Relaxed structures from a DFT study of one Ru atom on free-standing monolayer 1H-MoS2 with O in place of both S atoms of one column

They can include metastable forms and reference structures, such as a clean host or a free molecule. Learned potentials proposed many of the starting structures, and made any amorphous part.

A slab (Mo27O2RuS52), relaxed in r2SCAN+rVV10:
82
Lattice="14.2758 8.2421 0 -14.2758 8.2421 0 0 0 17" pbc="T T F"
S -1.568 2.683 6.388
S 1.566 2.683 6.388
S -6.354 5.496 6.383
S -3.17 5.476 6.381
S -0.001 5.474 6.38
S 3.167 5.476 6.381
S 6.352 5.496 6.383
S -7.958 8.25 6.389
S -4.762 8.244 6.384
S -1.586 8.239 6.386
S 1.584 8.239 6.386
S 4.76 8.244 6.384
S 7.956 8.25 6.389
S -11.177 8.255 6.402
S 11.175 8.255 6.403
S -9.525 10.983 6.386
S -6.337 10.995 6.388
S -3.153 11.01 6.396
S -0.001 10.993 6.396
S 3.151 11.01 6.396
S 6.335 10.995 6.388
S 9.523 10.983 6.386
S -4.731 13.749 6.395
S 4.729 13.749 6.394
S -1.515 13.801 6.447
S 1.513 13.8 6.446
O -0.001 16.474 6.833
Mo -3.162 3.641 7.94
Mo -0.001 3.636 7.938
Mo 3.16 3.641 7.94
Mo -6.346 3.663 7.939
Mo 6.344 3.663 7.939
Mo -7.943 6.415 7.94
Mo -4.759 6.404 7.935
Mo -1.586 6.397 7.936
Mo 1.584 6.397 7.936
Mo 4.757 6.404 7.935
Mo 7.941 6.415 7.94
Mo -9.55 9.164 7.95
Mo -6.354 9.159 7.939
Mo -3.173 9.16 7.94
Mo -0.001 9.152 7.948
Mo 3.171 9.16 7.94
Mo 6.352 9.159 7.939
Mo -4.749 11.914 7.949
Mo 4.746 11.914 7.95
Mo -1.484 0.869 7.955
Mo 1.482 0.869 7.955
Mo -11.123 6.436 7.968
Mo 11.121 6.436 7.968
Mo 9.548 9.164 7.95
Mo -1.555 11.906 7.961
Mo 1.553 11.906 7.961
Mo -0.001 14.802 8.01
O -0.001 0.063 9.184
S -1.57 2.703 9.497
S 1.568 2.703 9.497
S -4.755 2.751 9.499
S 4.753 2.751 9.498
S -9.517 5.504 9.506
S -6.348 5.498 9.492
S -3.171 5.48 9.49
S -0.001 5.477 9.491
S 3.169 5.48 9.49
S 6.346 5.497 9.492
S 9.515 5.504 9.506
S -7.949 8.248 9.495
S -4.763 8.239 9.49
S -1.591 8.229 9.495
S 1.589 8.229 9.495
S 4.761 8.239 9.49
S 7.947 8.248 9.495
S -11.172 8.269 9.511
S 11.17 8.269 9.512
S -6.345 10.99 9.495
S -3.166 10.988 9.503
S -0.001 10.975 9.524
S 3.164 10.988 9.503
S 6.343 10.99 9.496
S -1.639 13.735 9.61
S 1.633 13.738 9.606
Ru -0.004 14.889 10.62

A slab (Mo27O2RuS52, net moment 2 μB), relaxed in r2SCAN+rVV10:
82
Lattice="14.2758 8.2421 0 -14.2758 8.2421 0 0 0 17" pbc="T T F"
S -1.552 2.66 6.448
S 1.576 2.685 6.402
S -4.741 2.753 6.396
S 4.764 2.752 6.386
S -9.52 5.513 6.38
S -6.333 5.503 6.386
S -3.15 5.474 6.396
S 0.011 5.472 6.394
S 3.181 5.476 6.389
S 6.369 5.507 6.388
S 9.557 5.522 6.395
S -1.571 8.239 6.388
S 1.598 8.242 6.383
S 4.774 8.247 6.384
S -11.153 8.265 6.388
S -7.934 8.256 6.381
S -4.741 8.251 6.384
S 7.973 8.257 6.396
S 11.21 8.281 6.447
S -6.325 11.003 6.383
S -3.138 11.016 6.389
S 0.012 11.007 6.386
S 3.173 11.01 6.382
S 6.357 10.999 6.386
S -1.523 13.801 6.402
S 1.555 13.793 6.388
O 0.006 0.013 6.834
Mo 3.177 3.64 7.95
Mo -6.335 3.674 7.949
Mo 6.36 3.671 7.939
Mo -11.112 6.432 7.938
Mo -7.928 6.424 7.936
Mo -4.742 6.416 7.94
Mo -1.569 6.404 7.95
Mo 1.6 6.406 7.94
Mo 4.77 6.41 7.939
Mo 7.959 6.423 7.95
Mo -9.527 9.167 7.94
Mo -6.336 9.168 7.935
Mo -3.152 9.172 7.939
Mo 0.015 9.166 7.939
Mo 3.182 9.17 7.935
Mo 6.362 9.165 7.94
Mo -4.734 11.92 7.94
Mo -1.55 11.938 7.95
Mo 1.587 11.934 7.94
Mo 4.762 11.921 7.936
Mo -1.442 0.848 8.012
Mo -3.173 3.642 7.962
Mo 0.028 3.643 7.967
Mo -12.766 9.1 7.955
Mo 9.548 9.193 7.961
Mo -3.126 14.664 7.968
Mo 0.026 14.773 7.956
O -14.206 8.218 9.185
S 1.591 2.684 9.511
S -4.756 2.762 9.524
S -9.517 5.511 9.491
S -6.339 5.512 9.495
S -3.163 5.496 9.503
S 0.024 5.499 9.506
S 3.184 5.485 9.495
S 6.361 5.503 9.495
S -1.571 8.248 9.496
S 1.602 8.247 9.492
S 4.769 8.248 9.49
S -11.135 8.257 9.497
S -7.93 8.255 9.49
S -4.745 8.254 9.491
S 7.949 8.257 9.503
S -9.502 10.991 9.498
S -6.326 10.998 9.492
S -3.144 11.009 9.495
S 0.02 11 9.498
S 3.176 11.007 9.49
S 6.346 11 9.495
S -4.736 13.739 9.506
S -1.515 13.79 9.511
S 1.571 13.782 9.497
S -1.546 2.8 9.609
S 11.092 8.207 9.608
Ru -1.367 0.805 10.62

A slab (Mo27O2RuS52), relaxed in r2SCAN+rVV10:
82
Lattice="14.2758 8.2421 0 -14.2758 8.2421 0 0 0 17" pbc="T T F"
S 1.565 2.677 6.34
S 4.757 2.747 6.336
S -6.35 5.496 6.331
S -3.167 5.463 6.338
S -0.002 5.469 6.33
S 3.167 5.473 6.332
S 6.358 5.499 6.35
S -7.953 8.249 6.332
S -4.757 8.241 6.34
S -1.591 8.236 6.338
S 1.584 8.238 6.331
S 4.758 8.245 6.339
S -11.176 8.26 6.34
S -6.335 10.999 6.35
S -0.01 11.006 6.347
S 3.147 11.011 6.338
S 6.337 10.99 6.338
S 9.526 10.975 6.347
S 4.734 13.749 6.33
S -1.565 2.663 6.355
S 9.566 5.523 6.409
S 7.95 8.245 6.354
S 11.174 8.226 6.413
S -3.161 11.005 6.355
S -1.567 13.807 6.414
S 1.522 13.798 6.355
O 0.003 0.003 6.747
Mo -1.44 0.849 7.928
Mo 1.475 0.853 7.905
Mo -3.159 3.63 7.902
Mo 0.005 3.633 7.892
Mo 3.16 3.635 7.889
Mo -6.35 3.667 7.89
Mo 6.343 3.663 7.902
Mo -11.128 6.43 7.892
Mo -7.947 6.415 7.884
Mo -4.757 6.399 7.888
Mo -1.584 6.392 7.888
Mo 1.582 6.396 7.884
Mo 4.748 6.405 7.891
Mo 7.931 6.434 7.922
Mo -9.548 9.162 7.889
Mo -6.356 9.153 7.891
Mo -3.17 9.156 7.902
Mo 0 9.153 7.89
Mo 3.163 9.166 7.888
Mo 6.345 9.162 7.902
Mo 9.521 9.162 7.92
Mo -4.738 11.893 7.921
Mo -1.582 11.908 7.92
Mo 1.564 11.934 7.902
Mo 4.743 11.917 7.888
Mo 0.014 14.813 7.929
Mo 11.128 6.427 7.978
O 0.024 0.015 9.1
S 1.571 2.689 9.448
S 4.747 2.741 9.449
S -9.533 5.507 9.443
S -6.355 5.5 9.441
S -3.167 5.476 9.445
S 0.003 5.476 9.443
S 3.16 5.475 9.441
S -7.955 8.242 9.441
S -4.764 8.231 9.445
S -1.582 8.226 9.446
S 1.586 8.232 9.441
S 4.746 8.244 9.445
S -11.162 8.259 9.448
S 3.158 11.004 9.445
S 6.332 11.002 9.446
S -1.55 2.703 9.459
S -4.767 2.762 9.457
S 6.325 5.498 9.456
S 7.931 8.258 9.475
S -6.353 10.972 9.456
S -3.16 10.982 9.476
S 0.008 10.976 9.457
S 1.564 13.791 9.459
S 9.44 5.45 9.567
S 11.166 8.375 9.56
S -1.437 13.723 9.566
Ru 11.139 6.43 10.67

A slab (Mo27O2RuS52), relaxed in r2SCAN+rVV10:
82
Lattice="14.2758 8.2421 0 -14.2758 8.2421 0 0 0 17" pbc="T T F"
S -6.35 5.478 6.338
S 6.348 5.479 6.338
S -7.963 8.231 6.339
S -4.762 8.218 6.34
S -1.584 8.205 6.35
S 1.582 8.205 6.35
S 4.76 8.218 6.34
S 7.961 8.231 6.339
S -9.536 10.967 6.348
S -6.343 10.971 6.331
S -3.157 10.982 6.332
S -0.001 10.968 6.336
S 3.155 10.982 6.332
S 6.341 10.971 6.331
S 9.534 10.967 6.348
S -4.737 13.729 6.331
S 4.735 13.729 6.331
S -1.536 13.768 6.34
S 1.534 13.767 6.34
S -1.538 2.671 6.413
S 1.536 2.671 6.413
S -0.001 5.413 6.409
S -3.167 5.454 6.355
S 3.164 5.454 6.355
S -11.188 8.243 6.355
S 11.186 8.243 6.355
O -0.001 16.458 6.747
Mo -3.174 3.636 7.92
Mo 3.172 3.636 7.92
Mo -7.95 6.395 7.889
Mo -4.763 6.386 7.902
Mo -1.607 6.376 7.921
Mo 1.605 6.376 7.922
Mo 4.761 6.386 7.902
Mo 7.948 6.395 7.889
Mo -12.822 9.043 7.929
Mo 12.82 9.043 7.929
Mo -9.554 9.14 7.903
Mo -6.357 9.139 7.889
Mo -3.173 9.147 7.891
Mo -0.001 9.136 7.902
Mo 3.171 9.147 7.891
Mo 6.355 9.139 7.889
Mo 9.552 9.14 7.903
Mo -7.927 11.885 7.891
Mo -4.748 11.893 7.884
Mo -1.569 11.907 7.89
Mo 1.567 11.907 7.89
Mo 4.746 11.893 7.884
Mo 7.924 11.884 7.89
Mo -3.145 14.641 7.892
Mo 3.143 14.641 7.892
Mo -0.001 14.758 7.905
Mo -0.001 3.608 7.978
O -0.001 16.434 9.099
S -6.362 5.477 9.446
S 6.36 5.477 9.447
S -7.952 8.225 9.446
S -4.767 8.229 9.445
S 4.764 8.229 9.445
S 7.95 8.225 9.446
S -6.337 10.972 9.442
S -3.162 10.987 9.442
S -0.001 10.979 9.449
S 3.16 10.987 9.442
S 6.335 10.972 9.442
S -4.741 13.721 9.444
S 4.739 13.721 9.444
S -1.544 13.756 9.448
S 1.541 13.756 9.448
S -3.187 5.465 9.476
S 3.185 5.465 9.476
S -11.162 8.211 9.459
S -1.599 8.235 9.456
S 1.597 8.235 9.456
S 11.16 8.211 9.459
S -9.502 10.967 9.457
S 9.5 10.967 9.457
S -1.671 2.605 9.562
S 1.669 2.605 9.561
S -0.001 5.564 9.569
Ru -0.003 3.604 10.669

A slab (Mo27O2RuS52, net moment 2 μB), relaxed in r2SCAN+rVV10:
82
Lattice="14.2758 8.2421 0 -14.2758 8.2421 0 0 0 17" pbc="T T F"
S -4.735 2.74 6.719
S -1.577 2.747 6.712
S 1.575 2.747 6.712
S 4.733 2.74 6.719
S -6.327 5.488 6.713
S -3.145 5.509 6.736
S 3.143 5.509 6.737
S 6.324 5.488 6.713
S -7.957 8.247 6.726
S 7.954 8.247 6.726
S -6.347 10.984 6.738
S 6.345 10.984 6.739
S -0.001 5.523 6.754
S -11.169 8.223 6.765
S -4.749 8.248 6.755
S 4.747 8.248 6.755
S 11.167 8.223 6.765
S -1.554 8.291 6.827
S 1.552 8.292 6.827
S -4.756 13.728 6.782
S 4.754 13.728 6.782
S -3.145 11 6.858
S 3.143 11 6.858
S -1.63 13.692 6.892
S 1.628 13.692 6.892
O -0.001 0.26 7.019
S -0.001 11.089 7.038
Mo -0.001 14.984 8.073
Mo -1.486 0.939 8.265
Mo 1.483 0.939 8.265
Mo -6.321 3.654 8.275
Mo -3.157 3.662 8.279
Mo -0.001 3.668 8.284
Mo 3.155 3.662 8.279
Mo 6.319 3.654 8.275
Mo -7.898 6.411 8.279
Mo -4.752 6.396 8.285
Mo -1.584 6.414 8.328
Mo 1.582 6.414 8.328
Mo 4.749 6.396 8.285
Mo 7.896 6.411 8.279
Mo -9.556 9.164 8.285
Mo -6.371 9.15 8.291
Mo 6.369 9.15 8.291
Mo 9.554 9.164 8.285
Mo -4.806 11.88 8.345
Mo 4.804 11.88 8.345
Mo -11.052 6.413 8.389
Mo 11.05 6.413 8.388
Mo -3.198 9.134 8.362
Mo 3.195 9.134 8.362
Mo -0.001 9.167 8.445
Mo -1.733 11.883 8.594
Mo 1.731 11.883 8.595
O -0.001 0.111 9.376
S -4.737 2.747 9.834
S -1.571 2.729 9.839
S 1.569 2.729 9.839
S 4.735 2.747 9.834
S -6.321 5.479 9.835
S 6.318 5.479 9.835
S -7.96 8.244 9.837
S 7.958 8.244 9.837
Ru -0.001 13.753 9.823
S -9.384 5.498 9.875
S -3.176 5.474 9.853
S -0.001 5.475 9.87
S 3.174 5.474 9.853
S 9.382 5.498 9.875
S -4.813 8.198 9.864
S -1.615 8.204 9.933
S 1.613 8.204 9.933
S 4.811 8.198 9.864
S -11.179 8.298 9.853
S 11.176 8.298 9.853
S -6.416 10.967 9.86
S 6.414 10.967 9.861
S -3.345 10.87 9.989
S 3.343 10.87 9.989
S -0.001 10.966 10.079
S -2.164 13.548 10.288
S 2.162 13.548 10.288

A slab (Mo27O2RuS52, net moment 2 μB), relaxed in r2SCAN+rVV10:
82
Lattice="14.2758 8.2421 0 -14.2758 8.2421 0 0 0 17" pbc="T T F"
S 1.586 3.041 6.836
S 4.709 2.745 6.946
S -6.358 5.432 6.941
S -3.198 5.471 6.938
S 6.344 5.479 6.94
S -0.034 5.601 6.931
S 3.196 5.589 6.936
S -8.034 8.208 6.948
S -4.867 8.158 6.936
S -1.652 8.229 6.941
S 4.806 8.244 6.939
S 8.009 8.207 6.947
S 1.584 8.263 6.939
S -3.364 10.827 6.897
S -6.438 10.932 6.937
S 3.198 10.934 6.924
S 6.381 10.934 6.939
S 9.554 10.932 6.947
S -1.785 13.481 6.878
S 4.826 13.645 6.883
S 1.626 13.658 6.914
S -1.558 2.772 6.95
S -11.298 8.24 7.006
S 11.288 8.208 6.971
S -0.068 10.921 6.971
S -4.788 13.679 6.954
O 0.152 0.429 7.303
Mo -1.403 0.971 8.499
Mo 1.528 1.443 8.5
Mo 6.294 3.644 8.5
Mo -3.165 3.651 8.499
Mo -0.001 3.812 8.5
Mo 3.171 3.781 8.5
Mo -4.801 6.349 8.5
Mo -7.95 6.355 8.499
Mo -1.636 6.428 8.499
Mo 4.787 6.438 8.499
Mo 7.934 6.376 8.499
Mo 1.583 6.464 8.499
Mo -6.44 9.1 8.5
Mo -3.296 9.066 8.499
Mo -0.038 9.117 8.499
Mo 3.201 9.139 8.499
Mo 6.404 9.124 8.499
Mo 9.619 9.104 8.499
Mo -9.607 9.161 8.5
Mo -1.856 11.684 8.498
Mo -4.854 11.811 8.499
Mo 1.642 11.809 8.498
Mo 4.789 11.847 8.499
Mo 7.951 11.846 8.499
Ru -0.24 13.738 8.496
Mo 3.342 14.489 8.499
Mo -3.16 14.56 8.498
Mo 1.037 15.575 8.498
O 0.151 0.427 9.694
S -1.559 2.771 10.048
S -11.298 8.239 9.992
S 11.288 8.207 10.026
S -0.068 10.922 10.026
S -4.787 13.68 10.043
S 4.709 2.745 10.054
S -6.358 5.432 10.058
S -3.198 5.471 10.061
S 6.344 5.479 10.059
S -0.034 5.601 10.069
S 3.196 5.589 10.064
S -8.034 8.208 10.051
S -4.866 8.158 10.063
S -1.651 8.23 10.058
S 4.806 8.245 10.06
S 8.009 8.207 10.051
S 1.583 8.264 10.059
S -3.363 10.828 10.101
S -6.438 10.933 10.062
S 3.198 10.935 10.074
S 6.381 10.934 10.06
S 9.554 10.932 10.052
S -1.783 13.482 10.117
S 4.825 13.645 10.116
S 1.624 13.658 10.081
S 1.586 3.041 10.164

A slab (Mo27O2RuS52, net moment 2 μB), relaxed in r2SCAN+rVV10:
82
Lattice="14.2758 8.2421 0 -14.2758 8.2421 0 0 0 17" pbc="T T F"
S -1.953 13.394 6.648
S 11.169 8.272 6.834
S -1.576 2.879 6.899
S 9.376 5.419 6.888
S 7.924 8.244 6.941
S -4.757 2.777 6.951
S 1.628 2.791 7.002
S -6.353 5.502 7.016
S -3.175 5.528 7.009
S 0.014 5.531 7.015
S 3.169 5.5 7.026
S 6.302 5.472 6.994
S -11.146 8.242 7.047
S -7.959 8.234 7.039
S -4.782 8.224 7.034
S -1.584 8.237 7.038
S 1.594 8.241 7.036
S 4.756 8.236 7.009
S -6.385 10.945 7.007
S -3.213 10.887 7.008
S -9.531 10.975 7.032
S 0.031 10.966 7.039
S 6.334 10.999 7.003
O 0.053 0.566 7.114
S 3.168 10.993 7.052
S 4.737 13.747 7.057
Ru -0.765 15.257 7.091
S 1.495 13.795 7.208
Mo -3.244 14.556 8.319
Mo -1.45 1.052 8.365
Mo 9.558 9.156 8.449
Mo 1.523 0.962 8.526
Mo -3.159 3.669 8.524
Mo 0.003 3.687 8.546
Mo 7.92 6.402 8.503
Mo 6.367 9.151 8.537
Mo -1.61 11.843 8.528
Mo -4.791 11.882 8.53
Mo 7.944 11.896 8.545
Mo 3.176 3.675 8.587
Mo -7.927 6.403 8.592
Mo -4.766 6.399 8.582
Mo -1.583 6.408 8.583
Mo 1.594 6.413 8.591
Mo 4.759 6.408 8.572
Mo -6.367 9.143 8.59
Mo -3.193 9.123 8.594
Mo 0.006 9.145 8.598
Mo 3.191 9.145 8.587
Mo -9.544 9.156 8.597
Mo -7.941 11.895 8.571
Mo 1.591 11.873 8.635
Mo 4.768 11.9 8.595
Mo -11.089 6.423 8.651
Mo 0.178 14.71 8.961
O 0.003 0.107 9.599
S 11.23 8.21 9.878
S 9.541 5.516 10.023
S 8.004 8.243 10.047
S -1.574 2.709 10.073
S 1.564 2.729 10.121
S 4.758 2.752 10.144
S -6.334 5.461 10.132
S -3.171 5.465 10.121
S 0.001 5.487 10.137
S 3.182 5.499 10.148
S 6.368 5.504 10.106
S 4.802 8.237 10.123
S 9.55 10.937 10.058
S -6.348 10.992 10.126
S -3.196 10.984 10.11
S -0.035 10.972 10.147
S 6.38 10.965 10.113
S -1.675 13.732 10.058
S -9.475 5.487 10.165
S -7.951 8.235 10.152
S -4.78 8.221 10.152
S -1.59 8.226 10.151
S 1.602 8.237 10.151
S -11.175 8.296 10.151
S 3.205 10.948 10.157
S 1.773 13.617 10.352

A slab (Mo27O2RuS52), relaxed in r2SCAN+rVV10:
82
Lattice="14.2758 8.2421 0 -14.2758 8.2421 0 0 0 17" pbc="T T F"
S -1.746 13.63 6.783
S 1.731 13.63 6.783
S 4.744 2.742 6.885
S -1.595 2.758 6.874
S 1.58 2.758 6.874
S -6.356 5.486 6.885
S -3.183 5.495 6.882
S -0.007 5.5 6.882
S 3.169 5.495 6.882
S 6.341 5.486 6.885
S 9.504 5.493 6.902
S -7.966 8.24 6.889
S -4.784 8.232 6.888
S -1.599 8.232 6.894
S 1.585 8.232 6.894
S 4.77 8.232 6.888
S 7.952 8.24 6.889
S -11.184 8.255 6.91
S 11.169 8.255 6.91
S -6.357 10.981 6.889
S -3.186 10.961 6.904
S -0.007 10.967 6.923
S 3.172 10.961 6.904
S 6.343 10.981 6.888
S 9.517 10.984 6.885
S 4.757 13.735 6.902
O -0.007 0.337 7.172
Ru -0.007 14.891 7.374
Mo -1.51 0.969 8.44
Mo 1.495 0.969 8.44
Mo -3.178 3.669 8.44
Mo -0.007 3.673 8.439
Mo 3.164 3.669 8.44
Mo 6.332 3.655 8.442
Mo -7.937 6.405 8.445
Mo -4.773 6.401 8.441
Mo -1.597 6.402 8.444
Mo 1.583 6.402 8.444
Mo 4.759 6.401 8.442
Mo 7.922 6.405 8.445
Mo -6.372 9.15 8.444
Mo 6.358 9.15 8.444
Mo -9.559 9.16 8.444
Mo 9.544 9.16 8.444
Mo 7.929 11.897 8.442
Mo 11.087 6.402 8.462
Mo -3.2 9.134 8.451
Mo -0.007 9.132 8.458
Mo 3.185 9.134 8.451
Mo -1.602 11.838 8.481
Mo 1.587 11.838 8.481
Mo -4.776 11.892 8.453
Mo 4.762 11.892 8.453
Mo 3.174 14.644 8.462
Mo -0.008 14.879 9.591
O -0.007 0.311 9.737
S -4.758 2.745 9.998
S 4.743 2.745 9.998
S -1.594 2.76 10.003
S 1.579 2.76 10.003
S -9.499 5.491 10.003
S -6.352 5.485 10
S -3.185 5.492 10
S -0.007 5.494 10.001
S 3.17 5.492 10
S 6.337 5.485 10
S 9.485 5.491 10.003
S -7.965 8.241 9.999
S -4.79 8.225 10.002
S -1.605 8.219 10.007
S 1.59 8.219 10.007
S 4.776 8.225 10.002
S 7.95 8.241 9.999
S -11.182 8.267 9.985
S 11.167 8.267 9.985
S -3.21 10.942 10.016
S -0.007 10.939 10.022
S 3.196 10.942 10.016
S -6.367 10.978 10.003
S 6.352 10.978 10.003
S -1.799 13.603 10.217
S 1.785 13.603 10.217
